Relaxed structures from a DFT study of Mg on Ga's site at the antiphase boundary on (110) in GaP (F-43m); after sliding sideways from the ideal structure

They can include metastable forms, forms that only their symmetry keeps from distorting, and reference structures, such as a clean host or a free molecule. Many lattices were held, and may come from another functional. Learned potentials proposed many of the starting structures, and made any amorphous part.

A periodic cell with the fault and a point defect at one site (107 Ga, 1 Mg and 108 P atoms, charge -1), relaxed in r2SCAN:
216
Lattice="0 10.9329 0 -11.5961 0 0 0 0 34.8195" pbc="T T T"
P -7.725 4.299 0.933
P -3.871 4.298 0.933
P 0 4.303 0.942
P -7.736 9.78 0.941
P -3.86 9.78 0.941
P 0 9.775 0.903
Ga -9.663 2.936 0.971
Ga -5.798 2.93 0.961
Ga -1.933 2.936 0.971
Ga -9.666 8.407 0.963
Ga -5.798 8.424 0.958
Ga -1.93 8.407 0.963
Ga 0 0.188 2.843
Ga -7.713 5.683 2.848
Ga -3.882 5.683 2.848
Ga -7.737 0.211 2.878
Ga -3.859 0.211 2.878
P -9.668 1.579 2.913
P -5.798 1.572 2.906
P -1.928 1.579 2.913
Ga 0 5.675 2.871
P -9.65 7.025 2.889
P -1.945 7.025 2.889
P -5.798 7.065 2.893
P 0 9.718 4.689
Ga -5.798 2.959 4.849
P -7.709 4.346 4.771
P -3.887 4.346 4.771
P 0 4.32 4.788
Ga -9.671 8.412 4.83
Ga -5.798 8.439 4.849
Ga -1.925 8.412 4.83
P -7.739 9.785 4.796
P -3.857 9.785 4.796
Ga -9.634 2.99 4.852
Ga -1.962 2.991 4.852
Mg -0.001 0.18 6.694
Ga -7.733 0.109 6.809
Ga -3.863 0.109 6.809
P -5.798 1.497 6.761
P -9.575 1.588 6.763
P -2.021 1.589 6.763
Ga -7.729 5.558 6.804
Ga -3.867 5.558 6.804
Ga 0 5.557 6.805
P -9.66 6.969 6.769
P -5.798 6.979 6.766
P -1.936 6.968 6.769
Ga 0.001 4.007 8.65
Ga -7.75 9.468 8.641
Ga -3.846 9.467 8.641
Ga 0 9.465 8.589
P -9.64 2.624 8.699
P -5.798 2.591 8.684
P -1.956 2.624 8.7
Ga -7.72 4.025 8.666
Ga -3.876 4.025 8.666
P -9.66 8.03 8.711
P -1.935 8.029 8.711
P -5.798 8.07 8.69
Ga -9.68 1.131 10.59
Ga -5.798 1.131 10.596
Ga -1.916 1.131 10.59
Ga -9.648 6.586 10.604
Ga -5.798 6.622 10.613
Ga -1.948 6.586 10.604
P -7.709 5.245 10.686
P -3.887 5.244 10.686
P 0 5.245 10.666
P -7.736 10.714 10.655
P -3.86 10.713 10.655
P 0 10.686 10.654
P -9.664 2.516 12.54
P -5.798 2.504 12.55
P -1.932 2.516 12.54
P -9.666 7.988 12.541
P -1.931 7.989 12.541
Ga -7.725 3.874 12.586
Ga -3.871 3.874 12.586
Ga 0 3.884 12.576
P -5.798 8.003 12.551
Ga -7.738 9.359 12.575
Ga -3.859 9.359 12.575
Ga 0 9.368 12.582
Ga -5.798 1.146 14.487
Ga -9.667 1.157 14.483
Ga -1.93 1.157 14.483
P -7.73 5.256 14.506
P -3.866 5.256 14.507
P 0 5.257 14.503
Ga -9.663 6.625 14.478
Ga -5.798 6.623 14.481
Ga -1.933 6.625 14.478
P -7.736 10.722 14.508
P -3.861 10.722 14.508
P 0 10.723 14.521
P -9.664 2.525 16.43
P -5.799 2.522 16.43
P -1.933 2.525 16.43
Ga -7.731 3.892 16.426
Ga -3.866 3.892 16.426
Ga 0 3.893 16.423
P -9.665 7.986 16.431
P -5.798 7.988 16.43
P -1.932 7.986 16.431
Ga -7.733 9.354 16.424
Ga -3.864 9.355 16.424
Ga 0 9.357 16.433
Ga -9.664 1.158 18.366
Ga -5.798 1.157 18.366
Ga -1.933 1.158 18.366
P -7.731 5.258 18.356
P -3.866 5.258 18.356
P 0 5.258 18.355
Ga -9.664 6.623 18.367
Ga -5.798 6.624 18.367
Ga -1.933 6.623 18.367
P -7.732 10.724 18.353
P -3.865 10.724 18.353
P 0 10.725 18.36
P -9.664 2.523 20.316
P -5.799 2.522 20.316
P -1.933 2.523 20.316
Ga -7.731 3.89 20.273
Ga -3.866 3.89 20.274
Ga -0.001 3.89 20.273
P -9.664 7.99 20.316
P -5.799 7.991 20.316
P -1.933 7.99 20.316
Ga -7.732 9.357 20.272
Ga -3.866 9.357 20.272
Ga -0.001 9.357 20.276
Ga -9.664 1.14 22.249
Ga -5.799 1.14 22.249
Ga -1.933 1.14 22.249
P -7.731 5.247 22.197
P -3.866 5.247 22.197
P -0.001 5.246 22.197
Ga -9.664 6.606 22.249
Ga -5.799 6.607 22.249
Ga -1.934 6.606 22.249
P -7.732 10.713 22.197
P -3.866 10.713 22.197
P -0.001 10.713 22.199
P -9.664 2.591 24.168
P -5.799 2.59 24.169
P -1.934 2.591 24.168
Ga -7.731 4.01 24.208
Ga -3.867 4.01 24.208
Ga -0.001 4.01 24.208
P -9.664 8.057 24.168
P -5.799 8.058 24.169
P -1.933 8.057 24.168
Ga -7.732 9.476 24.208
Ga -3.866 9.476 24.208
Ga -0.001 9.476 24.208
Ga -7.732 0.086 26.055
Ga -3.866 0.086 26.055
Ga -0.001 0.087 26.051
P -9.664 1.505 26.093
P -5.799 1.504 26.093
P -1.933 1.505 26.093
Ga -7.731 5.552 26.054
Ga -3.867 5.552 26.054
Ga -0.001 5.552 26.055
P -9.664 6.971 26.093
P -5.799 6.972 26.093
P -1.934 6.971 26.093
Ga -9.663 2.955 28.014
Ga -5.799 2.954 28.014
Ga -1.934 2.955 28.014
Ga -9.664 8.421 28.013
Ga -5.799 8.423 28.014
Ga -1.933 8.421 28.013
P -7.731 4.315 28.064
P -3.867 4.315 28.065
P 0 4.315 28.065
P -7.732 9.783 28.066
P -3.866 9.783 28.066
P -0.001 9.782 28.059
P -9.664 1.574 29.947
P -5.798 1.572 29.948
P -1.933 1.574 29.947
P -9.663 7.038 29.945
P -5.798 7.04 29.947
P -1.933 7.038 29.945
Ga -7.732 0.205 29.992
Ga -3.865 0.205 29.992
Ga 0 0.206 29.981
Ga -7.73 5.672 29.989
Ga -3.867 5.672 29.989
Ga 0 5.672 29.991
Ga -9.663 2.941 31.897
Ga -5.798 2.938 31.897
Ga -1.933 2.941 31.897
P -7.729 4.306 31.907
P -3.867 4.306 31.908
P 0 4.306 31.91
Ga -9.664 8.403 31.896
Ga -5.798 8.406 31.898
Ga -1.933 8.403 31.896
P -7.732 9.77 31.91
P -3.864 9.771 31.91
P 0 9.769 31.893
Ga -7.735 0.207 33.839
Ga -3.861 0.207 33.839
Ga 0 0.206 33.815
P -9.665 1.577 33.832
P -5.798 1.568 33.83
P -1.931 1.577 33.832
Ga -7.729 5.672 33.839
Ga -3.867 5.672 33.839
Ga 0 5.671 33.843
P -9.663 7.039 33.833
P -5.798 7.044 33.836
P -1.934 7.039 33.833

A periodic cell with the fault and a point defect at one site (107 Ga, 1 Mg and 108 P atoms, charge -1), relaxed in r2SCAN:
216
Lattice="0 10.9329 0 -11.5961 0 0 0 0 34.8195" pbc="T T T"
Ga -9.665 2.921 0.947
P -11.593 4.311 0.945
P -7.737 4.311 0.945
P -3.867 4.307 0.945
Ga -5.783 8.414 0.941
Ga -1.951 8.414 0.941
P -7.72 9.754 0.918
P -3.867 9.795 0.929
P -0.014 9.754 0.919
Ga -5.806 2.946 0.971
Ga -1.928 2.946 0.971
Ga -9.665 8.405 0.961
Ga -11.584 0.198 2.836
Ga -7.747 0.198 2.835
P -9.665 1.525 2.821
Ga -3.867 0.225 2.867
P -5.809 1.574 2.907
P -1.925 1.574 2.907
Ga -7.708 5.697 2.874
Ga -3.867 5.687 2.871
Ga -0.027 5.696 2.873
P -9.666 7.043 2.9
P -5.786 7.071 2.886
P -1.948 7.071 2.886
Ga -5.807 2.992 4.835
Ga -1.928 2.993 4.836
P -3.867 4.317 4.784
P -7.673 4.376 4.778
P -0.062 4.376 4.778
Ga -9.665 8.426 4.84
Ga -5.805 8.436 4.843
Ga -1.93 8.436 4.843
P -11.594 9.793 4.786
P -7.737 9.793 4.786
P -3.867 9.793 4.788
Mg -9.665 2.939 4.855
Ga -7.733 0.073 6.821
Ga -3.867 0.105 6.796
Ga -0.001 0.073 6.822
P -5.807 1.51 6.754
P -1.928 1.51 6.754
Ga -7.716 5.56 6.783
Ga -3.867 5.559 6.791
Ga -0.018 5.559 6.783
P -9.665 6.967 6.762
P -5.794 6.985 6.778
P -1.94 6.985 6.778
P -9.665 1.452 6.865
Ga -11.584 4.006 8.634
Ga -7.746 4.006 8.634
Ga -3.867 4.005 8.635
Ga -7.712 9.456 8.649
Ga -3.867 9.492 8.649
Ga -0.022 9.456 8.649
P -9.665 2.572 8.745
P -5.804 2.592 8.682
P -1.93 2.592 8.682
P -9.665 8.058 8.684
P -5.779 8.055 8.708
P -1.955 8.055 8.708
Ga -9.665 1.144 10.638
Ga -5.804 1.142 10.597
Ga -1.929 1.142 10.597
Ga -9.665 6.604 10.595
Ga -5.793 6.595 10.607
Ga -1.94 6.595 10.607
P -7.731 5.244 10.658
P -3.866 5.23 10.664
P -0.002 5.244 10.658
P -7.733 10.71 10.663
P -3.867 10.724 10.667
P 0 10.71 10.663
P -5.803 2.521 12.545
P -1.93 2.521 12.545
P -9.664 7.988 12.541
P -5.797 7.987 12.545
P -1.936 7.987 12.545
P -9.664 2.525 12.574
Ga -7.732 3.893 12.579
Ga -3.866 3.881 12.581
Ga 0 3.893 12.58
Ga -7.73 9.355 12.577
Ga -3.866 9.357 12.577
Ga -0.002 9.354 12.577
Ga -9.664 1.156 14.5
Ga -5.801 1.156 14.483
Ga -1.931 1.156 14.483
P -7.731 5.261 14.507
P -3.866 5.256 14.506
P -0.001 5.261 14.507
Ga -9.664 6.626 14.482
Ga -5.797 6.625 14.485
Ga -1.935 6.624 14.485
P -7.732 10.721 14.508
P -3.866 10.725 14.506
P 0 10.721 14.508
P -9.664 2.525 16.441
P -5.799 2.523 16.429
P -1.932 2.523 16.429
Ga -7.731 3.893 16.426
Ga -3.866 3.89 16.425
Ga 0 3.893 16.426
P -9.664 7.99 16.43
P -5.797 7.99 16.432
P -1.934 7.99 16.431
Ga -7.73 9.357 16.427
Ga -3.865 9.359 16.426
Ga -0.001 9.357 16.427
Ga -9.663 1.158 18.374
Ga -5.798 1.158 18.367
Ga -1.932 1.158 18.367
P -7.73 5.259 18.354
P -3.865 5.257 18.353
P 0 5.259 18.354
Ga -9.663 6.624 18.367
Ga -5.797 6.624 18.368
Ga -1.933 6.624 18.368
P -7.731 10.725 18.354
P -3.865 10.726 18.354
P 0 10.725 18.355
P -9.663 2.525 20.318
P -5.798 2.524 20.315
P -1.932 2.524 20.315
Ga -7.73 3.891 20.274
Ga -3.865 3.89 20.273
Ga 0 3.891 20.274
P -9.663 7.99 20.315
P -5.797 7.99 20.315
P -1.933 7.99 20.315
Ga -7.73 9.357 20.273
Ga -3.865 9.358 20.273
Ga 0 9.357 20.273
Ga -5.798 1.14 22.249
Ga -1.932 1.14 22.249
P -7.73 5.247 22.196
P -3.865 5.246 22.196
P 0 5.247 22.196
Ga -9.663 6.607 22.249
Ga -5.797 6.607 22.249
Ga -1.932 6.607 22.249
P -7.73 10.713 22.196
P -3.865 10.714 22.196
P 0.001 10.713 22.196
Ga -9.663 1.14 22.25
P -9.663 2.591 24.165
P -5.798 2.591 24.167
P -1.932 2.591 24.167
Ga -7.73 4.01 24.208
Ga -3.865 4.01 24.208
Ga 0 4.011 24.208
P -9.663 8.058 24.167
P -5.797 8.058 24.167
P -1.933 8.058 24.167
Ga -7.73 9.477 24.208
Ga -3.865 9.477 24.208
Ga 0 9.477 24.208
Ga -7.73 0.087 26.054
Ga -3.865 0.087 26.055
Ga 0 0.087 26.054
P -9.663 1.506 26.089
P -5.798 1.506 26.092
P -1.932 1.506 26.092
Ga -7.73 5.553 26.054
Ga -3.865 5.552 26.055
Ga 0 5.553 26.055
P -9.663 6.971 26.091
P -5.797 6.972 26.091
P -1.933 6.972 26.091
Ga -9.664 2.957 28.008
Ga -5.799 2.956 28.015
Ga -1.932 2.956 28.015
Ga -9.664 8.422 28.014
Ga -5.797 8.422 28.013
Ga -1.934 8.422 28.013
P -7.731 4.317 28.064
P -3.866 4.316 28.064
P 0 4.317 28.064
P -7.73 9.782 28.062
P -3.866 9.784 28.063
P -0.001 9.782 28.062
P -9.664 1.571 29.932
P -5.8 1.572 29.945
P -1.932 1.572 29.945
P -9.664 7.041 29.945
P -5.797 7.041 29.944
P -1.935 7.041 29.944
Ga -7.732 0.205 29.988
Ga -3.866 0.207 29.99
Ga -0.001 0.204 29.988
Ga -7.731 5.675 29.99
Ga -3.866 5.672 29.991
Ga -0.001 5.675 29.99
Ga -9.664 2.94 31.878
Ga -5.803 2.94 31.895
Ga -1.93 2.94 31.896
P -7.733 4.308 31.905
P -3.866 4.3 31.904
P 0 4.308 31.905
Ga -9.664 8.405 31.899
Ga -5.797 8.406 31.896
Ga -1.935 8.406 31.896
P -7.731 9.771 31.905
P -3.866 9.776 31.909
P -0.002 9.771 31.905
Ga -11.595 0.209 33.836
Ga -7.735 0.209 33.835
Ga -3.867 0.224 33.833
P -9.665 1.579 33.803
P -5.804 1.583 33.834
P -1.93 1.582 33.834
Ga -7.731 5.669 33.844
Ga -3.867 5.663 33.837
Ga -0.002 5.668 33.844
P -9.665 7.036 33.832
P -5.794 7.034 33.825
P -1.94 7.033 33.825

A periodic cell with the fault and a point defect at one site (107 Ga, 1 Mg and 108 P atoms, charge -1), relaxed in r2SCAN:
216
Lattice="0 10.9329 0 -11.5961 0 0 0 0 34.8195" pbc="T T T"
P -7.717 4.33 0.927
P -3.879 4.33 0.927
P 0.001 4.307 0.941
Ga -9.674 8.398 0.934
Ga -1.922 8.398 0.934
P 0 9.714 0.864
P -7.739 9.777 0.947
P -3.856 9.777 0.948
Ga -5.798 2.948 0.966
Ga -9.642 2.958 0.975
Ga -1.954 2.958 0.975
Ga -5.798 8.429 0.96
Ga -7.737 0.241 2.866
Ga -3.859 0.242 2.866
Mg 0 0.209 2.862
P -9.6 1.637 2.907
P -5.798 1.574 2.905
P -1.996 1.638 2.907
Ga -7.73 5.688 2.862
Ga -3.865 5.688 2.862
Ga 0 5.679 2.864
P -9.663 7.046 2.901
P -1.932 7.046 2.901
P -5.798 7.056 2.901
Ga -9.636 2.98 4.825
Ga -5.798 2.967 4.834
Ga -1.959 2.981 4.825
P -7.714 4.347 4.801
P -3.882 4.347 4.801
P 0 4.317 4.787
Ga -5.798 8.443 4.837
P -7.741 9.782 4.78
P -3.855 9.783 4.78
Ga -9.675 8.408 4.865
Ga -1.921 8.408 4.864
P 0 9.719 4.86
Ga -7.738 0.089 6.785
Ga -3.858 0.089 6.785
Ga 0 0.076 6.811
P -9.666 1.51 6.752
P -5.798 1.501 6.756
P -1.929 1.51 6.752
Ga 0 5.55 6.793
Ga -7.709 5.558 6.815
Ga -3.886 5.558 6.815
P -9.648 6.95 6.781
P -1.947 6.95 6.781
P -5.798 6.992 6.773
Ga -7.723 3.998 8.644
Ga -3.873 3.998 8.644
Ga 0 4.003 8.637
Ga -7.735 9.483 8.639
Ga -3.861 9.483 8.639
P -9.661 2.587 8.683
P -5.798 2.575 8.689
P -1.935 2.587 8.683
P -9.664 8.059 8.692
P -5.798 8.073 8.696
P -1.932 8.059 8.692
Ga 0 9.49 8.664
Ga -9.665 1.141 10.599
Ga -5.798 1.131 10.602
Ga -1.931 1.141 10.6
Ga -9.664 6.606 10.599
Ga -5.798 6.607 10.598
Ga -1.933 6.606 10.599
P -7.73 5.245 10.658
P -3.866 5.245 10.658
P 0 5.245 10.655
P -7.734 10.712 10.662
P -3.862 10.712 10.662
P 0 10.713 10.683
P -9.663 2.525 12.542
P -5.798 2.522 12.541
P -1.933 2.525 12.542
P -9.664 7.986 12.545
P -5.798 7.989 12.543
P -1.932 7.986 12.545
Ga -7.73 3.891 12.576
Ga -3.866 3.891 12.576
Ga 0 3.892 12.575
Ga -7.732 9.354 12.577
Ga -3.864 9.354 12.577
Ga 0 9.355 12.591
Ga -9.663 1.159 14.482
Ga -5.798 1.158 14.481
Ga -1.933 1.159 14.482
P -7.73 5.258 14.505
P -3.866 5.258 14.505
P 0 5.258 14.504
Ga -9.663 6.623 14.484
Ga -5.798 6.625 14.483
Ga -1.933 6.623 14.485
P -7.731 10.724 14.503
P -3.865 10.724 14.503
P 0 10.726 14.513
P -9.663 2.523 16.428
P -5.798 2.522 16.428
P -1.933 2.523 16.428
Ga -7.73 3.891 16.425
Ga -3.866 3.891 16.425
Ga 0 3.891 16.424
P -9.664 7.989 16.429
P -5.798 7.99 16.428
P -1.933 7.99 16.429
Ga -7.731 9.358 16.424
Ga -3.865 9.358 16.424
Ga 0 9.358 16.43
Ga -9.664 1.158 18.368
Ga -5.799 1.157 18.367
Ga -1.934 1.158 18.368
P -7.731 5.257 18.352
P -3.866 5.257 18.352
P 0 5.257 18.351
Ga -9.663 6.623 18.368
Ga -5.798 6.624 18.367
Ga -1.933 6.624 18.368
P -7.731 10.724 18.352
P -3.866 10.724 18.352
P 0 10.725 18.355
P -9.664 2.523 20.313
P -5.798 2.522 20.313
P -1.933 2.523 20.313
Ga -7.731 3.89 20.273
Ga -3.866 3.89 20.273
Ga 0 3.89 20.273
P -9.664 7.989 20.313
P -5.798 7.989 20.313
P -1.933 7.989 20.313
Ga -7.731 9.356 20.273
Ga -3.866 9.356 20.273
Ga 0 9.356 20.273
Ga -9.664 1.139 22.25
Ga -5.798 1.139 22.25
Ga -1.933 1.139 22.25
P -7.731 5.245 22.194
P -3.866 5.245 22.194
P 0 5.245 22.195
Ga -9.664 6.605 22.25
Ga -5.798 6.606 22.25
Ga -1.933 6.605 22.25
P -7.731 10.712 22.195
P -3.866 10.712 22.195
P 0 10.712 22.193
P -9.663 2.59 24.166
P -5.798 2.588 24.166
P -1.933 2.59 24.166
Ga -7.73 4.009 24.208
Ga -3.866 4.009 24.208
Ga 0 4.009 24.209
P -9.663 8.056 24.165
P -5.798 8.057 24.166
P -1.933 8.056 24.165
Ga -7.731 9.476 24.209
Ga -3.865 9.476 24.209
Ga 0 9.476 24.205
Ga 0 0.087 26.048
Ga -7.732 0.085 26.056
Ga -3.865 0.085 26.056
P -9.664 1.505 26.091
P -5.798 1.503 26.092
P -1.933 1.505 26.091
Ga -7.73 5.551 26.054
Ga -3.866 5.551 26.054
Ga 0 5.551 26.056
P -9.663 6.969 26.089
P -5.798 6.971 26.091
P -1.933 6.969 26.089
Ga -9.663 2.956 28.016
Ga -5.798 2.954 28.016
Ga -1.933 2.956 28.016
Ga -9.664 8.419 28.013
Ga -5.798 8.421 28.016
Ga -1.932 8.419 28.013
P -7.729 4.316 28.062
P -3.867 4.316 28.062
P 0 4.316 28.064
P -7.732 9.78 28.064
P -3.864 9.78 28.064
P 0 9.78 28.051
P -9.664 1.574 29.945
P -5.798 1.566 29.943
P -1.932 1.574 29.945
P -9.662 7.037 29.944
P -5.798 7.041 29.947
P -1.934 7.037 29.944
Ga -7.734 0.206 29.991
Ga -3.862 0.206 29.991
Ga 0 0.205 29.973
Ga -7.729 5.671 29.991
Ga -3.866 5.671 29.991
Ga 0 5.67 29.995
Ga -9.663 2.934 31.906
Ga -5.798 2.929 31.895
Ga -1.932 2.934 31.906
P -7.725 4.297 31.902
P -3.87 4.297 31.902
P 0 4.301 31.91
Ga -9.665 8.406 31.895
Ga -5.798 8.42 31.893
Ga -1.93 8.406 31.896
P -7.735 9.778 31.91
P -3.861 9.778 31.91
P 0 9.774 31.88
Ga -7.737 0.212 33.847
Ga -3.859 0.212 33.848
Ga 0 0.183 33.828
P -9.669 1.577 33.843
P -5.798 1.574 33.839
P -1.926 1.577 33.843
Ga -7.714 5.678 33.822
Ga -3.881 5.678 33.822
Ga 0 5.671 33.841
P -9.65 7.022 33.816
P -1.945 7.022 33.816
P -5.798 7.061 33.825

A periodic cell with the fault and a point defect at one site (107 Ga, 1 Mg and 108 P atoms, charge -1), relaxed in r2SCAN:
216
Lattice="0 10.9329 0 -11.5961 0 0 0 0 34.8195" pbc="T T T"
P -3.866 4.307 0.941
P -7.675 4.365 0.941
P -0.057 4.365 0.941
P -7.733 9.783 0.943
P -3.866 9.788 0.942
P 0.001 9.783 0.943
Mg -9.664 2.919 0.97
Ga -5.807 2.977 0.959
Ga -1.925 2.977 0.959
Ga -9.664 8.413 0.959
Ga -5.8 8.422 0.959
Ga -1.932 8.422 0.959
Ga -7.709 5.693 2.849
Ga -0.023 5.693 2.849
Ga -11.588 0.195 2.894
Ga -7.739 0.195 2.894
Ga -3.866 0.227 2.864
P -5.807 1.577 2.899
P -1.924 1.577 2.9
Ga -3.866 5.683 2.856
P -9.664 7.041 2.905
P -5.785 7.064 2.918
P -1.947 7.065 2.917
P -9.664 1.511 3.007
Ga -5.804 2.962 4.828
Ga -1.927 2.962 4.828
P -11.593 4.323 4.78
P -7.735 4.323 4.78
P -3.866 4.318 4.783
Ga -9.664 8.419 4.835
P -7.715 9.759 4.808
P -3.865 9.8 4.797
P -0.016 9.758 4.808
Ga -9.664 2.943 4.853
Ga -5.781 8.423 4.856
Ga -1.95 8.422 4.856
Ga -11.594 0.091 6.797
Ga -7.734 0.091 6.797
Ga -3.865 0.099 6.8
P -9.664 1.515 6.786
P -5.801 1.511 6.762
P -1.93 1.511 6.762
Ga -7.731 5.547 6.791
Ga -3.866 5.54 6.798
Ga 0 5.547 6.791
P -9.664 6.966 6.763
P -5.793 6.961 6.771
P -1.939 6.961 6.772
Ga -11.593 4.01 8.644
Ga -7.734 4.01 8.644
Ga -3.865 4.001 8.644
Ga -7.731 9.477 8.641
Ga -3.866 9.478 8.64
Ga 0 9.477 8.641
P -9.664 2.589 8.712
P -5.802 2.59 8.69
P -1.929 2.59 8.691
P -9.664 8.056 8.686
P -5.797 8.057 8.69
P -1.935 8.057 8.69
Ga -9.663 1.137 10.614
Ga -5.799 1.137 10.601
Ga -1.931 1.137 10.601
Ga -9.663 6.608 10.6
Ga -5.797 6.607 10.602
Ga -1.933 6.607 10.602
P -7.73 5.248 10.661
P -3.865 5.245 10.658
P 0 5.248 10.661
P -7.731 10.709 10.663
P -3.865 10.712 10.66
P 0.001 10.709 10.663
P -9.663 2.523 12.55
P -5.798 2.523 12.541
P -1.932 2.523 12.541
P -9.663 7.989 12.543
P -5.797 7.989 12.544
P -1.933 7.989 12.544
Ga -7.73 3.891 12.578
Ga -3.865 3.89 12.577
Ga 0 3.891 12.578
Ga -7.73 9.355 12.58
Ga -3.865 9.357 12.579
Ga 0 9.355 12.58
Ga -9.663 1.158 14.488
Ga -5.798 1.159 14.483
Ga -1.932 1.159 14.483
P -7.73 5.258 14.504
P -3.865 5.257 14.504
P 0 5.258 14.504
Ga -9.663 6.624 14.484
Ga -5.797 6.624 14.485
Ga -1.933 6.624 14.485
P -7.73 10.725 14.505
P -3.865 10.726 14.504
P 0 10.725 14.505
P -9.663 2.524 16.43
P -5.798 2.523 16.428
P -1.932 2.523 16.428
Ga -7.73 3.892 16.426
Ga -3.865 3.891 16.426
Ga 0 3.892 16.426
P -9.663 7.99 16.428
P -5.798 7.99 16.428
P -1.933 7.99 16.428
Ga -7.73 9.358 16.426
Ga -3.865 9.359 16.426
Ga 0 9.358 16.426
Ga -9.664 1.158 18.368
Ga -5.798 1.158 18.368
Ga -1.933 1.158 18.368
P -7.731 5.259 18.351
P -3.866 5.258 18.351
P 0 5.259 18.351
Ga -9.664 6.625 18.368
Ga -5.798 6.624 18.368
Ga -1.933 6.624 18.368
P -7.731 10.724 18.351
P -3.866 10.725 18.351
P 0 10.724 18.351
P -9.664 2.523 20.311
P -5.799 2.523 20.313
P -1.933 2.523 20.313
Ga -7.731 3.89 20.273
Ga -3.866 3.89 20.273
Ga -0.001 3.89 20.273
P -9.664 7.989 20.313
P -5.798 7.989 20.313
P -1.934 7.989 20.313
Ga -7.731 9.356 20.273
Ga -3.866 9.357 20.274
Ga -0.001 9.356 20.273
Ga -9.664 1.139 22.247
P -7.731 5.246 22.193
P -3.866 5.245 22.194
P -0.001 5.246 22.193
P -7.731 10.712 22.193
P -3.866 10.713 22.194
P -0.001 10.712 22.193
Ga -5.799 1.14 22.251
Ga -1.933 1.14 22.251
Ga -9.664 6.606 22.251
Ga -5.798 6.606 22.25
Ga -1.934 6.606 22.25
P -9.665 2.591 24.157
P -5.8 2.59 24.166
P -1.933 2.59 24.166
Ga -7.732 4.011 24.209
Ga -3.866 4.009 24.21
Ga -0.001 4.011 24.209
P -9.664 8.057 24.165
P -5.798 8.057 24.164
P -1.934 8.057 24.164
Ga -7.731 9.476 24.208
Ga -3.867 9.477 24.209
Ga -0.001 9.476 24.208
Ga -7.732 0.085 26.054
Ga -3.867 0.086 26.056
Ga -0.001 0.085 26.054
P -9.665 1.505 26.08
P -5.8 1.504 26.09
P -1.933 1.504 26.09
Ga -7.732 5.554 26.055
Ga -3.867 5.552 26.056
Ga -0.001 5.554 26.055
P -9.665 6.973 26.091
P -5.798 6.972 26.089
P -1.935 6.972 26.089
Ga -9.665 2.956 27.998
Ga -5.803 2.956 28.015
Ga -1.93 2.956 28.015
Ga -9.665 8.421 28.019
Ga -5.798 8.422 28.015
Ga -1.935 8.422 28.015
P -7.733 4.318 28.061
P -3.867 4.31 28.06
P 0 4.318 28.062
P -7.731 9.781 28.062
P -3.867 9.785 28.065
P -0.003 9.781 28.062
P -9.665 1.576 29.917
P -5.803 1.58 29.948
P -1.93 1.58 29.948
P -9.665 7.035 29.946
P -5.794 7.032 29.939
P -1.939 7.031 29.939
Ga -7.734 0.208 29.989
Ga -3.867 0.222 29.986
Ga 0.001 0.208 29.989
Ga -7.732 5.668 29.997
Ga -3.867 5.662 29.99
Ga -0.002 5.668 29.997
Ga -9.664 2.92 31.882
Ga -5.805 2.945 31.907
Ga -1.927 2.946 31.906
P -11.591 4.31 31.917
P -7.737 4.31 31.916
P -3.866 4.306 31.915
Ga -9.664 8.405 31.899
Ga -5.782 8.412 31.878
Ga -1.95 8.412 31.879
P -7.719 9.754 31.891
P -3.866 9.794 31.901
P -0.014 9.753 31.891
Ga -11.586 0.198 33.81
Ga -7.742 0.198 33.811
Ga -3.866 0.228 33.838
P -9.664 1.52 33.752
P -5.807 1.578 33.842
P -1.924 1.578 33.842
Ga -7.709 5.692 33.85
Ga -3.866 5.684 33.843
P -9.664 7.043 33.835
P -5.786 7.068 33.82
P -1.946 7.068 33.821
Ga -0.023 5.692 33.85
